Relaxed surfaces of SnCa2PbPo3Te (Pmmm)

Miller indices refer to the conventional cell with roughly a = 6.5 Å, b = 6.5 Å, c = 6.5 Å. A slab's termination, or an adsorbate's site, needn't be the most stable one. Unless it was free, the lattice is the bulk crystal's, which may come from another functional.

A (010) slab (4 Ca, 2 Pb, 6 Po, 2 Sn and 2 Te atoms), relaxed in r2SCAN+rVV10 with the first 8 atoms held:
16
Lattice="6.495 0 0 0 6.5046 0 0 0 24.7691" pbc="T T F"
Sn 0 0 10.76
Po 3.247 0 10.76
Po 0 3.252 10.76
Ca 3.247 3.252 10.76
Te 0 0 14.009
Pb 3.247 0 14.009
Ca 0 3.252 14.009
Po 3.247 3.252 14.009
Po 3.247 3.252 7.419
Ca 0 3.252 7.641
Te 0 0 7.697
Pb 3.247 0 7.677
Sn 0 0 16.948
Ca 3.247 3.252 17.143
Po 3.247 0 17.235
Po 0 3.252 17.281

A (100) slab (4 Ca, 2 Pb, 6 Po, 2 Sn and 2 Te atoms), relaxed in r2SCAN+rVV10 with the first 8 atoms held:
16
Lattice="6.495 0 0 0 6.4994 0 0 0 24.7769" pbc="T T F"
Sn 0 0 10.762
Po 3.247 0 10.762
Te 0 3.25 10.762
Pb 3.247 3.25 10.762
Po 0 0 14.015
Ca 3.247 0 14.015
Ca 0 3.25 14.015
Po 3.247 3.25 14.015
Po 3.247 3.25 7.38
Po 0 0 7.501
Ca 3.247 0 7.636
Ca 0 3.25 7.718
Sn 0 0 17.065
Te 0 3.25 17.134
Pb 3.247 3.25 17.153
Po 3.247 0 17.267

A (001) slab (4 Ca, 2 Pb, 6 Po, 2 Sn and 2 Te atoms), relaxed in r2SCAN+rVV10 with the first 8 atoms held:
16
Lattice="6.4994 0 0 0 6.5046 0 0 0 24.7625" pbc="T T F"
Sn 0 0 10.757
Te 3.25 0 10.757
Po 0 3.252 10.757
Ca 3.25 3.252 10.757
Po 0 0 14.005
Pb 3.25 0 14.005
Ca 0 3.252 14.005
Po 3.25 3.252 14.005
Po 3.25 3.252 7.44
Po 0 0 7.595
Ca 0 3.252 7.638
Pb 3.25 0 7.754
Sn 0 0 17.026
Te 3.25 0 17.148
Ca 3.25 3.252 17.144
Po 0 3.252 17.291

A (110) slab (6 Ca, 3 Pb, 9 Po, 3 Sn and 3 Te atoms), relaxed in r2SCAN+rVV10 with the first 12 atoms held:
24
Lattice="6.495 0 0 0 9.1952 0 0 0 28.8128" pbc="T T F"
Sn 0 4.594 12.108
Po 3.247 4.594 12.108
Ca 0 9.192 12.108
Po 3.247 9.192 12.108
Po 0 2.293 14.406
Ca 3.247 2.293 14.406
Te 0 6.891 14.406
Pb 3.247 6.891 14.406
Ca 0 4.59 16.705
Po 3.247 4.59 16.705
Sn 0 9.188 16.705
Po 3.247 9.188 16.705
Po 3.247 9.047 7.463
Sn 0 0.022 7.962
Pb 3.247 1.976 9.67
Po 0 6.806 9.783
Te 0 2.245 9.865
Ca 3.247 6.975 9.869
Te 0 2.246 18.89
Ca 3.247 6.954 18.925
Po 0 6.795 19.001
Pb 3.247 2.013 19.063
Ca 0 0.01 20.901
Po 3.247 9.039 21.397
